Relaxed structures from a DFT study of cyclo[CCCH2CH2CH(O)CH] adsorbed on W(110)

They can include metastable forms and reference structures, such as a clean host or a free molecule. Learned potentials proposed many of the starting structures, and made any amorphous part.

A slab (C6H6OW64), relaxed in rev-vdW-DF2 with the first 32 atoms held:
77
Lattice="10.9878 0 0 -3.6626 10.3594 0 0 0 25" pbc="T T F"
W 0 0 6
W 2.747 0 6
W 5.494 0 6
W 8.241 0 6
W -0.916 2.59 6
W 1.831 2.59 6
W 4.578 2.59 6
W 7.325 2.59 6
W -1.831 5.18 6
W 0.916 5.18 6
W 3.663 5.18 6
W 6.41 5.18 6
W -2.747 7.769 6
W 0 7.769 6
W 2.747 7.769 6
W 5.494 7.769 6
W 0.916 1.295 8.243
W 3.663 1.295 8.243
W 6.41 1.295 8.243
W 9.156 1.295 8.243
W 0 3.885 8.243
W 2.747 3.885 8.243
W 5.494 3.885 8.243
W 8.241 3.885 8.243
W -0.916 6.475 8.243
W 1.831 6.475 8.243
W 4.578 6.475 8.243
W 7.325 6.475 8.243
W -1.831 9.064 8.243
W 0.916 9.064 8.243
W 3.663 9.064 8.243
W 6.41 9.064 8.243
W 2.751 -0.001 10.497
W 10.981 0.015 10.488
W 1.826 2.591 10.492
W 4.574 2.567 10.464
W 7.323 2.596 10.504
W 10.065 2.599 10.487
W 0.913 5.181 10.477
W 3.657 5.155 10.472
W 6.403 5.177 10.505
W 9.145 5.189 10.498
W -2.748 7.793 10.478
W 0.005 7.768 10.474
W 2.755 7.767 10.483
W 5.511 7.772 10.516
W 1.84 10.354 10.489
W 4.589 10.355 10.495
W 0.915 1.305 12.649
W 3.674 1.316 12.646
W 2.735 3.883 12.634
W -0.879 6.482 12.644
W 1.823 6.477 12.646
W -1.797 9.076 12.62
W 6.425 1.277 12.654
W 9.164 1.298 12.664
W -0.022 3.891 12.654
W 5.478 3.857 12.7
W 8.241 3.902 12.74
W 4.502 6.517 12.707
W 7.4 6.53 12.734
W 0.924 9.061 12.653
W 3.652 9.087 12.677
W 6.377 9.099 12.732
C 5.723 5.429 14.095
C 7.061 4.884 14.264
O 7.009 7.873 14.338
C 5.127 6.473 14.896
C 6.247 7.319 15.46
H 4.294 6.24 15.566
C 7.465 5.005 15.735
H 8.515 4.712 15.88
H 5.886 8.169 16.059
H 6.846 4.292 16.308
C 7.238 6.453 16.279
H 8.193 6.999 16.314
H 6.863 6.392 17.313

A slab (C6H6OW64), relaxed in rev-vdW-DF2 with the first 32 atoms held:
77
Lattice="10.9878 0 0 -3.6626 10.3594 0 0 0 25" pbc="T T F"
W 0 0 6
W 2.747 0 6
W 5.494 0 6
W 8.241 0 6
W -0.916 2.59 6
W 1.831 2.59 6
W 4.578 2.59 6
W 7.325 2.59 6
W -1.831 5.18 6
W 0.916 5.18 6
W 3.663 5.18 6
W 6.41 5.18 6
W -2.747 7.769 6
W 0 7.769 6
W 2.747 7.769 6
W 5.494 7.769 6
W 0.916 1.295 8.243
W 3.663 1.295 8.243
W 6.41 1.295 8.243
W 9.156 1.295 8.243
W 0 3.885 8.243
W 2.747 3.885 8.243
W 5.494 3.885 8.243
W 8.241 3.885 8.243
W -0.916 6.475 8.243
W 1.831 6.475 8.243
W 4.578 6.475 8.243
W 7.325 6.475 8.243
W -1.831 9.064 8.243
W 0.916 9.064 8.243
W 3.663 9.064 8.243
W 6.41 9.064 8.243
W 2.748 0.018 10.471
W 1.82 2.596 10.487
W 4.57 2.589 10.492
W 7.32 2.569 10.47
W 10.044 2.606 10.509
W 6.42 5.137 10.467
W 0.911 5.184 10.491
W 3.66 5.18 10.478
W 9.147 5.165 10.501
W -2.74 7.772 10.497
W 0.005 7.795 10.476
W 2.752 7.77 10.483
W 5.501 7.764 10.491
W -3.659 10.357 10.504
W 1.834 10.358 10.492
W 4.589 10.352 10.493
W 3.647 1.284 12.645
W 6.41 1.297 12.639
W 5.494 3.892 12.616
W 4.557 6.477 12.646
W 7.288 6.484 12.623
W 0.928 9.068 12.636
W 0.897 1.312 12.658
W 9.145 1.3 12.655
W 0.036 3.871 12.665
W 2.743 3.886 12.654
W -0.841 6.43 12.7
W 1.856 6.476 12.653
W -1.818 9.099 12.713
W 3.691 9.062 12.658
W 6.411 9.071 12.752
W 8.231 3.913 12.908
C -2.117 7.434 14.061
C 7.563 8.014 14.274
O 8.297 4.397 14.741
C -1.407 6.489 14.9
H -0.596 6.871 15.53
C 8.634 5.524 15.593
H 6.468 5.7 15.555
C 7.169 7.747 15.731
H 6.137 8.067 15.936
C 7.301 6.231 16.046
H 7.835 8.335 16.387
H 9.133 5.079 16.468
H 7.173 6.083 17.129

A slab (C6H6OW64), relaxed in rev-vdW-DF2 with the first 32 atoms held:
77
Lattice="10.9878 0 0 -3.6626 10.3594 0 0 0 25" pbc="T T F"
W 0 0 6
W 2.747 0 6
W 5.494 0 6
W 8.241 0 6
W -0.916 2.59 6
W 1.831 2.59 6
W 4.578 2.59 6
W 7.325 2.59 6
W -1.831 5.18 6
W 0.916 5.18 6
W 3.663 5.18 6
W 6.41 5.18 6
W -2.747 7.769 6
W 0 7.769 6
W 2.747 7.769 6
W 5.494 7.769 6
W 0.916 1.295 8.243
W 3.663 1.295 8.243
W 6.41 1.295 8.243
W 9.156 1.295 8.243
W 0 3.885 8.243
W 2.747 3.885 8.243
W 5.494 3.885 8.243
W 8.241 3.885 8.243
W -0.916 6.475 8.243
W 1.831 6.475 8.243
W 4.578 6.475 8.243
W 7.325 6.475 8.243
W -1.831 9.064 8.243
W 0.916 9.064 8.243
W 3.663 9.064 8.243
W 6.41 9.064 8.243
W 1.811 2.575 10.471
W 4.589 2.587 10.483
W 7.324 2.595 10.484
W 10.06 2.576 10.478
W 0.912 5.17 10.501
W 3.669 5.203 10.475
W 6.398 5.185 10.501
W 9.15 5.182 10.484
W 0.007 7.766 10.499
W 2.747 7.769 10.499
W 5.5 7.787 10.481
W 8.236 7.774 10.491
W -3.659 10.355 10.494
W -0.925 10.358 10.495
W 1.837 10.353 10.485
W 4.575 10.358 10.496
W 3.723 1.243 12.644
W 9.151 1.31 12.647
W 2.842 3.816 12.614
W -0.981 6.525 12.65
W 6.408 1.298 12.663
W 0.955 1.416 12.741
W 5.545 3.817 12.706
W -0.088 3.941 12.713
W 8.229 3.907 12.664
W 4.539 6.472 12.688
W 7.311 6.49 12.654
W 3.659 9.027 12.657
W -1.838 9.12 12.673
W 0.92 9.055 12.671
W 6.421 9.093 12.651
W 1.769 6.461 12.806
C 1.358 4.644 14.068
O 4.174 4.797 14.072
C 1.455 3.159 14.205
C 2.082 5.605 14.894
C 3.386 4.967 15.343
C 1.866 2.851 15.643
H 4.054 2.946 15.702
H 1.549 6.171 15.669
H 1.989 1.77 15.811
C 3.197 3.578 15.994
H 3.994 5.63 15.977
H 1.06 3.199 16.313
H 3.258 3.703 17.087
